Relaxed structures from a DFT study of the FeB-type TiSi(010) / 3.1 O atoms per nm² / FeB-type TiSi(010) junction

They can include metastable forms and reference structures, such as a clean host or a free molecule. Learned potentials proposed many of the starting structures, and made any amorphous part.

The stack (O2Si56Ti56), relaxed in r2SCAN under constraints:
114
Lattice="8.1992 0 0 2.1266 7.9186 0 0 0 38" pbc="T T F"
Si 6.375 0.028 6.5
Si 1.396 1.174 6.5
Ti 4.126 1.55 6.5
Ti 7.446 2.566 6.5
Si 3.339 3.987 6.5
Si 6.559 5.133 6.5
Ti 9.289 5.51 6.5
Ti 4.41 6.526 6.5
Ti 0 0 8.316
Si 2.729 0.376 8.316
Si 5.95 1.522 8.316
Ti 1.843 2.943 8.316
Ti 5.163 3.959 8.316
Si 7.892 4.336 8.316
Si 2.914 5.482 8.316
Ti 7.005 6.903 8.316
Si 6.375 0.028 10.131
Si 1.396 1.174 10.131
Ti 4.126 1.55 10.131
Ti 7.446 2.566 10.131
Si 3.339 3.987 10.131
Si 6.559 5.133 10.131
Ti 9.289 5.51 10.131
Ti 4.41 6.526 10.131
Si 2.728 0.371 11.947
Si 5.946 1.511 11.945
Ti 5.177 3.956 11.947
Si 2.914 5.483 11.947
Ti 1.85 2.953 11.954
Si 7.895 4.34 11.958
Ti 7.004 6.899 11.954
Ti 10.319 7.913 11.954
Si 1.41 1.163 13.737
Ti 7.411 2.568 13.745
Si 6.364 0.029 13.773
Ti 4.119 1.569 13.751
Si 3.381 4.018 13.755
Si 6.555 5.134 13.782
Ti 9.304 5.501 13.792
Ti 4.404 6.52 13.769
Ti 1.905 2.998 15.539
Si 2.847 0.302 15.569
Si 5.879 1.489 15.606
Ti 5.156 3.966 15.639
Si 7.867 4.375 15.629
Si 2.935 5.472 15.642
Ti 7.052 6.87 15.62
Ti 10.283 7.887 15.598
O 0.592 1.737 16.373
Si 6.329 0.019 17.502
Si 1.647 1.029 17.5
Ti 4.109 1.545 17.503
Ti 7.34 2.559 17.503
Si 3.308 3.978 17.502
Si 6.555 5.155 17.502
Ti 9.296 5.513 17.503
Ti 4.404 6.537 17.503
O 0.594 1.737 18.627
Si 2.846 0.303 19.433
Si 5.88 1.488 19.397
Ti 5.156 3.965 19.363
Si 7.867 4.375 19.374
Si 2.935 5.471 19.362
Ti 7.052 6.871 19.381
Ti 10.284 7.887 19.405
Ti 1.905 2.997 19.464
Si 6.364 0.028 21.231
Ti 4.119 1.568 21.25
Si 3.381 4.018 21.249
Si 6.553 5.134 21.221
Ti 9.304 5.499 21.21
Ti 4.403 6.521 21.233
Si 1.407 1.164 21.267
Ti 7.41 2.568 21.256
Si 7.897 4.337 23.044
Si 2.728 0.37 23.057
Si 5.942 1.514 23.059
Ti 1.853 2.951 23.057
Ti 5.176 3.96 23.062
Si 2.913 5.487 23.057
Ti 7.006 6.897 23.054
Ti 10.317 7.917 23.057
Si 6.37 0.029 24.871
Si 1.397 1.173 24.871
Ti 4.12 1.554 24.869
Ti 7.448 2.563 24.863
Si 3.341 3.994 24.872
Si 6.567 5.132 24.869
Ti 9.286 5.512 24.863
Ti 4.414 6.523 24.868
Ti 0 0 26.688
Si 2.729 0.376 26.688
Si 5.95 1.522 26.688
Ti 1.842 2.943 26.688
Ti 5.162 3.959 26.688
Si 7.892 4.336 26.688
Si 2.913 5.482 26.688
Ti 7.005 6.903 26.688
Si 6.374 0.028 28.504
Si 1.396 1.174 28.504
Ti 4.125 1.55 28.504
Ti 7.446 2.566 28.504
Si 3.338 3.987 28.504
Si 6.559 5.133 28.504
Ti 9.288 5.51 28.504
Ti 4.409 6.526 28.504
Ti 0 0 30.319
Si 2.729 0.376 30.319
Si 5.95 1.522 30.319
Ti 1.842 2.943 30.319
Ti 5.162 3.959 30.319
Si 7.892 4.336 30.319
Si 2.913 5.482 30.319
Ti 7.005 6.903 30.319

The stack (O2Si56Ti56), relaxed in r2SCAN under constraints:
114
Lattice="8.1992 0 0 2.1266 7.9186 0 0 0 38" pbc="T T F"
Si 6.375 0.028 6.5
Si 1.396 1.174 6.5
Ti 4.126 1.55 6.5
Ti 7.446 2.566 6.5
Si 3.339 3.987 6.5
Si 6.559 5.133 6.5
Ti 9.289 5.51 6.5
Ti 4.41 6.526 6.5
Ti 0 0 8.316
Si 2.729 0.376 8.316
Si 5.95 1.522 8.316
Ti 1.843 2.943 8.316
Ti 5.163 3.959 8.316
Si 7.892 4.336 8.316
Si 2.914 5.482 8.316
Ti 7.005 6.903 8.316
Si 6.375 0.028 10.131
Si 1.396 1.174 10.131
Ti 4.126 1.55 10.131
Ti 7.446 2.566 10.131
Si 3.339 3.987 10.131
Si 6.559 5.133 10.131
Ti 9.289 5.51 10.131
Ti 4.41 6.526 10.131
Si 2.719 0.37 11.947
Ti 1.833 2.95 11.934
Ti 5.171 3.955 11.941
Si 7.88 4.339 11.944
Ti 0.004 0.01 11.966
Si 5.951 1.514 11.954
Si 2.918 5.482 11.953
Ti 7.003 6.908 11.96
Si 3.353 3.942 13.732
Ti 9.276 5.48 13.737
Si 6.375 0.024 13.789
Si 1.434 1.203 13.767
Ti 4.115 1.522 13.754
Ti 7.452 2.579 13.758
Si 6.557 5.135 13.779
Ti 4.402 6.529 13.793
Si 5.904 1.619 15.549
Si 2.906 5.39 15.535
Ti 8.22 0.112 15.575
Si 2.728 0.403 15.644
Ti 1.862 2.97 15.631
Ti 5.118 4.03 15.624
Si 7.863 4.335 15.613
Ti 6.99 6.911 15.611
O 2.466 6.461 16.782
Si 6.302 0.205 17.34
Si 1.438 1.225 17.537
Ti 4.161 1.523 17.519
Ti 7.432 2.537 17.48
Si 3.382 3.904 17.524
Si 6.556 5.097 17.501
Ti 4.41 6.564 17.514
Ti 9.21 5.281 17.595
O 8.929 7.006 18.48
Si 2.763 0.365 19.382
Si 5.956 1.579 19.388
Ti 1.876 2.932 19.404
Ti 5.169 3.959 19.391
Si 7.842 4.222 19.431
Si 2.988 5.406 19.445
Ti 7.062 6.83 19.385
Ti 0.082 0.027 19.495
Ti 4.176 1.514 21.233
Si 6.583 5.095 21.245
Ti 4.45 6.52 21.244
Si 1.48 1.179 21.265
Ti 7.483 2.506 21.258
Si 3.387 3.948 21.252
Ti 9.31 5.436 21.276
Si 8.529 7.913 21.26
Si 2.783 0.35 23.071
Si 5.982 1.483 23.067
Ti 1.888 2.924 23.082
Ti 5.198 3.924 23.072
Si 7.916 4.289 23.072
Si 2.958 5.454 23.065
Ti 7.045 6.861 23.068
Ti 2.177 7.892 23.062
Si 1.443 1.141 24.884
Ti 4.167 1.522 24.883
Ti 7.487 2.525 24.882
Si 3.381 3.962 24.886
Si 6.6 5.096 24.885
Ti 9.325 5.476 24.877
Ti 4.453 6.492 24.878
Si 8.543 7.915 24.882
Si 2.771 0.343 26.701
Si 5.992 1.489 26.701
Ti 1.884 2.91 26.701
Ti 5.204 3.926 26.701
Si 7.934 4.302 26.701
Si 2.955 5.448 26.701
Ti 7.047 6.869 26.701
Ti 2.168 7.885 26.701
Si 1.438 1.141 28.517
Ti 4.167 1.517 28.517
Ti 7.488 2.533 28.517
Si 3.38 3.954 28.517
Si 6.601 5.1 28.517
Ti 9.33 5.476 28.517
Ti 4.451 6.492 28.517
Si 8.543 7.913 28.517
Si 2.771 0.343 30.332
Si 5.992 1.489 30.332
Ti 1.884 2.91 30.332
Ti 5.204 3.926 30.332
Si 7.934 4.302 30.332
Si 2.955 5.448 30.332
Ti 7.047 6.869 30.332
Ti 2.168 7.885 30.332

The stack (O2Si56Ti56), relaxed in r2SCAN under constraints:
114
Lattice="8.1992 0 0 2.1266 7.9186 0 0 0 38" pbc="T T F"
Si 6.375 0.028 6.5
Si 1.396 1.174 6.5
Ti 4.126 1.55 6.5
Ti 7.446 2.566 6.5
Si 3.339 3.987 6.5
Si 6.559 5.133 6.5
Ti 9.289 5.51 6.5
Ti 4.41 6.526 6.5
Ti 0 0 8.316
Si 2.729 0.376 8.316
Si 5.95 1.522 8.316
Ti 1.843 2.943 8.316
Ti 5.163 3.959 8.316
Si 7.892 4.336 8.316
Si 2.914 5.482 8.316
Ti 7.005 6.903 8.316
Si 6.375 0.028 10.131
Si 1.396 1.174 10.131
Ti 4.126 1.55 10.131
Ti 7.446 2.566 10.131
Si 3.339 3.987 10.131
Si 6.559 5.133 10.131
Ti 9.289 5.51 10.131
Ti 4.41 6.526 10.131
Si 2.727 0.382 11.942
Si 2.903 5.478 11.945
Ti 7.008 6.903 11.949
Si 5.955 1.518 11.951
Ti 1.843 2.948 11.954
Ti 5.168 3.96 11.952
Si 7.891 4.335 11.959
Ti 2.128 7.915 11.955
Ti 4.121 1.564 13.745
Ti 4.42 6.521 13.727
Si 6.37 0.026 13.772
Si 1.393 1.171 13.765
Ti 7.436 2.565 13.784
Si 3.347 4.003 13.756
Si 6.57 5.143 13.774
Ti 9.288 5.5 13.799
Si 2.785 0.336 15.53
Ti 1.865 2.958 15.549
Ti 8.181 0.021 15.595
Si 5.91 1.504 15.59
Ti 5.152 3.98 15.577
Si 7.833 4.337 15.63
Si 2.962 5.538 15.571
Ti 7.037 6.888 15.622
Si 1.518 1.077 17.312
Si 6.338 0.061 17.474
Ti 4.124 1.492 17.457
Ti 7.237 2.595 17.489
O 1.903 3.716 17.497
Si 3.563 4.043 17.49
Si 6.513 5.178 17.487
Ti 9.256 5.529 17.503
Ti 4.367 6.568 17.489
O 0.591 1.869 18.458
Ti 8.126 0.11 19.343
Ti 6.991 6.944 19.345
Si 2.767 0.402 19.356
Si 5.845 1.554 19.376
Ti 5.135 4.037 19.407
Si 7.785 4.455 19.396
Si 2.938 5.6 19.408
Ti 1.837 3.097 19.463
Si 6.329 0.103 21.206
Si 1.36 1.255 21.226
Ti 4.069 1.643 21.218
Si 6.519 5.238 21.233
Ti 9.269 5.581 21.206
Ti 4.381 6.63 21.228
Ti 7.369 2.653 21.253
Si 3.342 4.105 21.257
Ti 8.153 0.093 23.039
Si 2.689 0.469 23.041
Si 5.895 1.596 23.04
Ti 1.812 3.042 23.04
Si 7.861 4.429 23.04
Ti 5.138 4.048 23.061
Si 2.879 5.585 23.052
Ti 6.97 6.99 23.052
Si 6.335 0.123 24.859
Si 1.36 1.265 24.857
Ti 4.082 1.644 24.858
Ti 7.406 2.655 24.851
Si 3.302 4.085 24.862
Si 6.528 5.225 24.862
Ti 9.248 5.605 24.857
Ti 4.378 6.618 24.857
Ti 8.161 0.092 26.677
Si 2.691 0.469 26.677
Si 5.912 1.615 26.677
Ti 1.805 3.036 26.677
Ti 5.125 4.052 26.677
Si 7.854 4.428 26.677
Si 2.876 5.574 26.677
Ti 6.967 6.995 26.677
Si 6.337 0.12 28.493
Si 1.358 1.266 28.493
Ti 4.088 1.643 28.493
Ti 7.408 2.659 28.493
Si 3.301 4.08 28.493
Si 6.521 5.226 28.493
Ti 9.251 5.602 28.493
Ti 4.372 6.618 28.493
Ti 8.161 0.092 30.309
Si 2.691 0.469 30.309
Si 5.912 1.615 30.309
Ti 1.805 3.036 30.309
Ti 5.125 4.052 30.309
Si 7.854 4.428 30.309
Si 2.876 5.574 30.309
Ti 6.967 6.995 30.309

The stack (O2Si55Ti55), relaxed in r2SCAN under constraints:
112
Lattice="8.1992 0 0 2.1266 7.9186 0 0 0 38" pbc="T T F"
Si 6.375 0.028 6.5
Si 1.396 1.174 6.5
Ti 4.126 1.55 6.5
Ti 7.446 2.566 6.5
Si 3.339 3.987 6.5
Si 6.559 5.133 6.5
Ti 9.289 5.51 6.5
Ti 4.41 6.526 6.5
Ti 0 0 8.316
Si 2.729 0.376 8.316
Si 5.95 1.522 8.316
Ti 1.843 2.943 8.316
Ti 5.163 3.959 8.316
Si 7.892 4.336 8.316
Si 2.914 5.482 8.316
Ti 7.005 6.903 8.316
Si 6.375 0.028 10.131
Si 1.396 1.174 10.131
Ti 4.126 1.55 10.131
Ti 7.446 2.566 10.131
Si 3.339 3.987 10.131
Si 6.559 5.133 10.131
Ti 9.289 5.51 10.131
Ti 4.41 6.526 10.131
Si 2.73 0.38 11.943
Si 5.944 1.517 11.949
Ti 2.128 7.911 11.944
Ti 1.846 2.954 11.95
Ti 5.165 3.957 11.953
Si 7.889 4.341 11.955
Si 2.921 5.474 11.95
Ti 7.002 6.9 11.952
Si 1.396 1.178 13.739
Si 6.366 0.026 13.753
Ti 4.108 1.55 13.779
Ti 7.437 2.563 13.763
Si 3.355 4.002 13.783
Si 6.542 5.124 13.773
Ti 9.305 5.514 13.769
Ti 4.415 6.534 13.754
Ti 2.14 7.915 15.518
Si 2.685 0.379 15.586
Si 5.926 1.521 15.571
Ti 1.841 2.948 15.551
Si 7.897 4.352 15.56
Si 2.994 5.482 15.626
Ti 7.002 6.904 15.57
Ti 5.145 3.963 15.662
Si 6.445 0.017 17.33
Ti 7.447 2.592 17.333
Si 1.387 1.22 17.406
Si 6.594 5.138 17.41
Ti 9.327 5.516 17.354
Ti 4.107 1.372 17.492
Si 3.14 3.816 17.551
Ti 4.532 6.707 17.569
O 3.454 2.662 18.895
O 5.511 7.826 19.132
Ti 8.198 0.016 19.182
Si 6.126 1.522 19.152
Ti 5.194 3.938 19.181
Si 8.04 4.291 19.189
Si 2.923 5.561 19.173
Ti 7.158 6.905 19.157
Ti 4.033 1.583 20.674
Ti 4.544 6.812 20.736
Si 1.39 1.36 20.875
Si 6.582 5.212 20.941
Si 6.39 0.102 21.001
Ti 7.399 2.657 21.02
Si 3.302 4.152 21.014
Ti 9.313 5.624 21.008
Si 2.697 0.515 22.706
Si 5.862 1.615 22.745
Ti 8.201 0.131 22.786
Ti 1.837 3.061 22.782
Ti 5.183 4.085 22.766
Si 7.896 4.448 22.785
Si 2.982 5.647 22.772
Ti 6.985 7.001 22.769
Si 6.36 0.145 24.576
Si 1.401 1.283 24.583
Ti 4.098 1.667 24.567
Ti 7.432 2.665 24.566
Si 3.344 4.116 24.579
Si 6.562 5.245 24.588
Ti 9.291 5.628 24.573
Ti 4.435 6.653 24.583
Ti 8.197 0.113 26.398
Si 2.727 0.489 26.398
Si 5.948 1.635 26.398
Ti 1.84 3.056 26.398
Ti 5.161 4.072 26.398
Si 7.89 4.449 26.398
Si 2.911 5.595 26.398
Ti 7.003 7.016 26.398
Si 6.373 0.141 28.214
Si 1.394 1.287 28.214
Ti 4.123 1.663 28.214
Ti 7.444 2.679 28.214
Si 3.336 4.1 28.214
Si 6.557 5.246 28.214
Ti 9.286 5.623 28.214
Ti 4.407 6.639 28.214
Ti 8.197 0.113 30.029
Si 2.727 0.489 30.029
Si 5.948 1.635 30.029
Ti 1.84 3.056 30.029
Ti 5.161 4.072 30.029
Si 7.89 4.449 30.029
Si 2.911 5.595 30.029
Ti 7.003 7.016 30.029

The stack (O2Si56Ti56), relaxed in r2SCAN under constraints:
114
Lattice="8.1992 0 0 2.1266 7.9186 0 0 0 38" pbc="T T F"
Si 6.375 0.028 6.5
Si 1.396 1.174 6.5
Ti 4.126 1.55 6.5
Ti 7.446 2.566 6.5
Si 3.339 3.987 6.5
Si 6.559 5.133 6.5
Ti 9.289 5.51 6.5
Ti 4.41 6.526 6.5
Ti 0 0 8.316
Si 2.729 0.376 8.316
Si 5.95 1.522 8.316
Ti 1.843 2.943 8.316
Ti 5.163 3.959 8.316
Si 7.892 4.336 8.316
Si 2.914 5.482 8.316
Ti 7.005 6.903 8.316
Si 6.375 0.028 10.131
Si 1.396 1.174 10.131
Ti 4.126 1.55 10.131
Ti 7.446 2.566 10.131
Si 3.339 3.987 10.131
Si 6.559 5.133 10.131
Ti 9.289 5.51 10.131
Ti 4.41 6.526 10.131
Ti 0.011 0.003 11.944
Si 5.941 1.52 11.944
Ti 5.16 3.951 11.949
Si 7.89 4.334 11.941
Ti 7.002 6.905 11.942
Si 2.725 0.38 11.964
Ti 1.839 2.943 11.962
Si 2.922 5.48 11.952
Si 6.4 0.028 13.728
Si 6.555 5.126 13.745
Ti 9.287 5.524 13.744
Si 1.4 1.171 13.797
Ti 4.12 1.565 13.795
Ti 7.445 2.558 13.752
Si 3.335 4 13.777
Ti 4.404 6.532 13.787
Si 5.967 1.44 15.546
Si 7.948 4.296 15.532
Ti 7.025 6.933 15.48
Ti 8.179 0.012 15.62
Ti 1.866 2.936 15.625
Ti 5.174 3.959 15.586
Si 2.879 5.499 15.597
Si 2.725 0.381 15.658
Si 6.763 5.289 17.239
Si 6.294 0.067 17.468
Si 1.334 1.205 17.478
Ti 4.137 1.675 17.485
Ti 7.348 2.638 17.47
O 5.42 3.334 17.506
Si 3.134 4.114 17.481
Ti 9.224 5.559 17.475
Ti 4.263 6.555 17.503
O 5.724 5.625 18.477
Ti 8.139 0.037 19.334
Si 2.665 0.445 19.343
Ti 1.834 2.949 19.334
Si 5.921 1.435 19.406
Ti 5.055 3.931 19.391
Si 7.936 4.322 19.351
Si 2.792 5.512 19.386
Ti 6.968 6.961 19.428
Si 6.345 0.056 21.241
Si 1.325 1.213 21.184
Ti 4.072 1.584 21.184
Ti 7.373 2.608 21.176
Si 3.249 4.026 21.208
Si 6.496 5.166 21.219
Ti 9.205 5.545 21.207
Ti 4.312 6.564 21.226
Ti 8.145 0.04 23.035
Si 2.663 0.418 23.012
Si 5.885 1.564 23.024
Ti 1.767 2.974 23.022
Ti 5.087 3.994 23.016
Si 7.816 4.363 23.02
Si 2.833 5.513 23.026
Ti 6.938 6.94 23.034
Si 6.307 0.07 24.839
Si 1.333 1.21 24.838
Ti 4.054 1.589 24.83
Ti 7.381 2.598 24.836
Si 3.263 4.026 24.836
Si 6.489 5.165 24.839
Ti 9.211 5.548 24.833
Ti 4.34 6.559 24.831
Ti 8.128 0.037 26.654
Si 2.658 0.413 26.654
Si 5.879 1.559 26.654
Ti 1.771 2.98 26.654
Ti 5.091 3.996 26.654
Si 7.821 4.372 26.654
Si 2.842 5.518 26.654
Ti 6.934 6.939 26.654
Si 6.303 0.065 28.47
Si 1.325 1.211 28.47
Ti 4.054 1.587 28.47
Ti 7.375 2.603 28.47
Si 3.267 4.024 28.47
Si 6.488 5.17 28.47
Ti 9.217 5.546 28.47
Ti 4.338 6.562 28.47
Ti 8.128 0.037 30.286
Si 2.658 0.413 30.286
Si 5.879 1.559 30.286
Ti 1.771 2.98 30.286
Ti 5.091 3.996 30.286
Si 7.821 4.372 30.286
Si 2.842 5.518 30.286
Ti 6.934 6.939 30.286

The stack (O2Si55Ti55), relaxed in r2SCAN under constraints:
112
Lattice="8.1992 0 0 2.1266 7.9186 0 0 0 38" pbc="T T F"
Si 6.375 0.028 6.5
Si 1.396 1.174 6.5
Ti 4.126 1.55 6.5
Ti 7.446 2.566 6.5
Si 3.339 3.987 6.5
Si 6.559 5.133 6.5
Ti 9.289 5.51 6.5
Ti 4.41 6.526 6.5
Ti 0 0 8.316
Si 2.729 0.376 8.316
Si 5.95 1.522 8.316
Ti 1.843 2.943 8.316
Ti 5.163 3.959 8.316
Si 7.892 4.336 8.316
Si 2.914 5.482 8.316
Ti 7.005 6.903 8.316
Si 6.375 0.028 10.131
Si 1.396 1.174 10.131
Ti 4.126 1.55 10.131
Ti 7.446 2.566 10.131
Si 3.339 3.987 10.131
Si 6.559 5.133 10.131
Ti 9.289 5.51 10.131
Ti 4.41 6.526 10.131
Ti 8.196 0.004 11.941
Si 2.714 0.37 11.941
Si 5.954 1.514 11.947
Si 7.886 4.334 11.949
Si 2.921 5.484 11.949
Ti 6.992 6.907 11.946
Ti 1.843 2.952 11.959
Ti 5.177 3.962 11.961
Ti 4.102 1.551 13.73
Ti 9.289 5.508 13.749
Si 6.347 0.004 13.757
Si 1.397 1.161 13.758
Ti 7.441 2.555 13.781
Si 3.361 3.999 13.763
Si 6.579 5.151 13.787
Ti 4.399 6.541 13.782
Si 5.842 1.413 15.535
Ti 1.842 2.965 15.539
Ti 8.183 0.025 15.561
Si 2.754 0.481 15.614
Ti 5.214 3.997 15.615
Si 7.928 4.367 15.59
Si 2.888 5.508 15.569
Ti 6.926 6.795 15.771
Si 6.383 0.077 17.386
Si 1.374 1.264 17.387
Ti 7.391 2.646 17.388
O 5.589 3.37 17.387
Si 3.211 4.029 17.387
Ti 9.294 5.575 17.388
O 6.033 6.008 17.385
Ti 4.289 6.618 17.387
Ti 6.925 6.794 18.997
Ti 8.183 0.024 19.212
Si 2.753 0.479 19.16
Si 5.842 1.412 19.239
Ti 1.842 2.965 19.235
Ti 5.213 3.994 19.159
Si 7.928 4.367 19.183
Si 2.889 5.507 19.205
Si 6.346 0.002 21.018
Si 1.396 1.161 21.017
Ti 4.102 1.549 21.042
Ti 7.44 2.554 20.991
Si 3.361 3.998 21.011
Si 6.579 5.152 20.987
Ti 9.289 5.506 21.024
Ti 4.399 6.541 20.991
Ti 8.195 0.008 22.84
Si 2.715 0.367 22.834
Si 5.952 1.516 22.827
Ti 1.847 2.95 22.82
Ti 5.176 3.965 22.817
Si 7.888 4.33 22.824
Si 2.92 5.489 22.824
Ti 6.994 6.903 22.834
Si 6.37 0.033 24.642
Si 1.4 1.177 24.643
Ti 4.121 1.552 24.636
Ti 7.449 2.56 24.639
Si 3.341 3.994 24.637
Si 6.564 5.129 24.639
Ti 9.288 5.514 24.633
Ti 4.412 6.522 24.642
Ti 0 0.001 26.457
Si 2.729 0.377 26.457
Si 5.95 1.524 26.457
Ti 1.842 2.944 26.457
Ti 5.163 3.961 26.457
Si 7.892 4.337 26.457
Si 2.913 5.483 26.457
Ti 7.005 6.904 26.457
Si 6.374 0.029 28.273
Si 1.396 1.175 28.273
Ti 4.125 1.552 28.273
Ti 7.446 2.568 28.273
Si 3.338 3.988 28.273
Si 6.559 5.135 28.273
Ti 9.288 5.511 28.273
Ti 4.409 6.527 28.273
Ti 0 0.001 30.088
Si 2.729 0.377 30.088
Si 5.95 1.524 30.088
Ti 1.842 2.944 30.088
Ti 5.163 3.961 30.088
Si 7.892 4.337 30.088
Si 2.913 5.483 30.088
Ti 7.005 6.904 30.088

The stack (O2Si56Ti56), relaxed in r2SCAN under constraints:
114
Lattice="8.1992 0 0 2.1266 7.9186 0 0 0 38" pbc="T T F"
Si 6.375 0.028 6.5
Si 1.396 1.174 6.5
Ti 4.126 1.55 6.5
Ti 7.446 2.566 6.5
Si 3.339 3.987 6.5
Si 6.559 5.133 6.5
Ti 9.289 5.51 6.5
Ti 4.41 6.526 6.5
Ti 0 0 8.316
Si 2.729 0.376 8.316
Si 5.95 1.522 8.316
Ti 1.843 2.943 8.316
Ti 5.163 3.959 8.316
Si 7.892 4.336 8.316
Si 2.914 5.482 8.316
Ti 7.005 6.903 8.316
Si 6.375 0.028 10.131
Si 1.396 1.174 10.131
Ti 4.126 1.55 10.131
Ti 7.446 2.566 10.131
Si 3.339 3.987 10.131
Si 6.559 5.133 10.131
Ti 9.289 5.51 10.131
Ti 4.41 6.526 10.131
Si 2.729 0.381 11.947
Si 7.887 4.333 11.949
Si 2.915 5.475 11.946
Si 5.95 1.519 11.953
Ti 1.84 2.947 11.953
Ti 5.167 3.958 11.956
Ti 7.005 6.905 11.954
Ti 2.128 7.917 11.952
Ti 9.283 5.511 13.746
Ti 4.42 6.521 13.743
Si 6.37 0.031 13.77
Si 1.403 1.178 13.758
Ti 4.125 1.543 13.776
Ti 7.447 2.565 13.771
Si 3.338 3.984 13.768
Si 6.573 5.138 13.77
Si 2.898 5.522 15.539
Ti 8.201 0.017 15.557
Si 2.698 0.345 15.58
Si 5.95 1.528 15.601
Ti 1.854 2.928 15.6
Ti 5.176 3.987 15.567
Si 7.909 4.341 15.596
Ti 7.013 6.894 15.609
Si 3.326 4.074 17.341
Si 1.366 1.122 17.433
Ti 4.1 1.442 17.414
Ti 7.466 2.566 17.42
Si 6.603 5.112 17.449
Ti 4.412 6.467 17.442
Si 8.573 7.918 17.393
Ti 9.338 5.463 17.452
O 3.738 3.015 18.6
Si 2.511 0.248 19.321
Si 6.206 1.61 19.338
Ti 1.813 2.839 19.31
Si 7.937 4.332 19.323
Si 2.903 5.54 19.33
Ti 7.019 6.871 19.314
Ti 10.26 7.896 19.317
O 4.634 0.964 19.353
Ti 5.287 4.067 19.389
Si 1.397 1.123 21.189
Ti 7.481 2.572 21.226
Si 3.367 3.959 21.204
Si 6.65 5.146 21.217
Ti 9.343 5.461 21.186
Ti 4.451 6.467 21.185
Ti 4.143 1.478 21.288
Si 8.601 7.908 21.251
Si 2.738 0.327 23.034
Si 6.005 1.5 23.044
Ti 1.882 2.895 23.022
Ti 5.217 3.935 23.02
Si 7.952 4.321 23.038
Si 2.95 5.436 23.02
Ti 7.047 6.899 23.029
Ti 2.17 7.878 23.062
Ti 4.167 1.519 24.843
Ti 7.495 2.537 24.846
Si 3.383 3.956 24.844
Si 6.609 5.106 24.846
Ti 9.336 5.483 24.85
Ti 4.451 6.486 24.845
Si 6.418 0.001 24.857
Si 1.442 1.144 24.854
Si 2.775 0.345 26.667
Si 5.995 1.491 26.667
Ti 1.888 2.912 26.667
Ti 5.208 3.928 26.667
Si 7.937 4.304 26.667
Si 2.959 5.45 26.667
Ti 7.05 6.871 26.667
Ti 2.172 7.887 26.667
Si 1.441 1.143 28.483
Ti 4.171 1.519 28.483
Ti 7.491 2.535 28.483
Si 3.384 3.956 28.483
Si 6.604 5.102 28.483
Ti 9.334 5.478 28.483
Ti 4.455 6.495 28.483
Si 8.547 7.915 28.483
Si 2.775 0.345 30.299
Si 5.995 1.491 30.299
Ti 1.888 2.912 30.299
Ti 5.208 3.928 30.299
Si 7.937 4.304 30.299
Si 2.959 5.45 30.299
Ti 7.05 6.871 30.299
Ti 2.172 7.887 30.299

The stack (O2Si55Ti55), relaxed in r2SCAN under constraints:
112
Lattice="8.1992 0 0 2.1266 7.9186 0 0 0 38" pbc="T T F"
Si 6.375 0.028 6.5
Si 1.396 1.174 6.5
Ti 4.126 1.55 6.5
Ti 7.446 2.566 6.5
Si 3.339 3.987 6.5
Si 6.559 5.133 6.5
Ti 9.289 5.51 6.5
Ti 4.41 6.526 6.5
Ti 0 0 8.316
Si 2.729 0.376 8.316
Si 5.95 1.522 8.316
Ti 1.843 2.943 8.316
Ti 5.163 3.959 8.316
Si 7.892 4.336 8.316
Si 2.914 5.482 8.316
Ti 7.005 6.903 8.316
Si 6.375 0.028 10.131
Si 1.396 1.174 10.131
Ti 4.126 1.55 10.131
Ti 7.446 2.566 10.131
Si 3.339 3.987 10.131
Si 6.559 5.133 10.131
Ti 9.289 5.51 10.131
Ti 4.41 6.526 10.131
Si 2.728 0.374 11.941
Si 5.952 1.516 11.945
Si 7.893 4.343 11.945
Ti 1.837 2.945 11.955
Ti 5.162 3.958 11.958
Si 2.91 5.469 11.952
Ti 7.008 6.911 11.958
Ti 2.135 7.914 11.955
Ti 4.123 1.543 13.748
Ti 7.434 2.581 13.744
Ti 4.41 6.52 13.749
Si 6.41 0.049 13.777
Si 1.41 1.166 13.761
Si 3.312 3.979 13.787
Si 6.557 5.134 13.758
Ti 9.285 5.509 13.771
Si 2.758 0.344 15.585
Si 5.918 1.546 15.566
Ti 5.148 4.003 15.588
Si 7.876 4.363 15.583
Si 2.91 5.493 15.595
Ti 7.036 6.905 15.561
Ti 0.062 0.159 15.698
Ti 1.729 2.844 15.675
O 0.727 1.613 16.899
Ti 4.106 1.544 17.34
Si 6.327 0.046 17.412
Ti 7.416 2.579 17.388
Si 3.232 3.948 17.448
Si 6.537 5.183 17.394
Ti 9.278 5.574 17.379
Ti 4.408 6.54 17.418
Si 2.791 0.372 19.146
Ti 8.19 0.059 19.212
Si 5.824 1.528 19.187
Ti 5.169 4.002 19.209
Si 7.9 4.431 19.197
Si 2.873 5.482 19.213
Ti 7.001 6.904 19.226
O 0.599 1.901 19.603
Si 6.377 0.06 21.003
Si 1.536 1.345 20.953
Ti 4.115 1.543 21.04
Ti 7.406 2.571 20.958
Si 3.236 3.952 20.969
Si 6.532 5.172 21.02
Ti 9.269 5.555 21.028
Ti 4.385 6.606 20.987
Ti 0.046 0.039 22.768
Si 2.737 0.377 22.85
Si 5.955 1.535 22.833
Ti 5.158 3.986 22.819
Si 7.897 4.331 22.81
Si 2.938 5.483 22.812
Ti 7.031 6.919 22.831
Ti 1.861 2.956 22.879
Si 6.409 0.046 24.632
Si 1.406 1.176 24.644
Ti 4.136 1.57 24.646
Ti 7.457 2.578 24.638
Si 3.358 4.012 24.647
Si 6.579 5.141 24.634
Ti 9.299 5.519 24.625
Ti 4.43 6.529 24.652
Ti 0.016 0.011 26.457
Si 2.746 0.387 26.457
Si 5.966 1.533 26.457
Ti 1.859 2.954 26.457
Ti 5.179 3.97 26.457
Si 7.909 4.346 26.457
Si 2.93 5.492 26.457
Ti 7.022 6.913 26.457
Si 6.391 0.039 28.273
Si 1.413 1.185 28.273
Ti 4.142 1.561 28.273
Ti 7.462 2.577 28.273
Si 3.355 3.998 28.273
Si 6.575 5.144 28.273
Ti 9.305 5.52 28.273
Ti 4.426 6.536 28.273
Ti 0.016 0.011 30.088
Si 2.746 0.387 30.088
Si 5.966 1.533 30.088
Ti 1.859 2.954 30.088
Ti 5.179 3.97 30.088
Si 7.909 4.346 30.088
Si 2.93 5.492 30.088
Ti 7.022 6.913 30.088
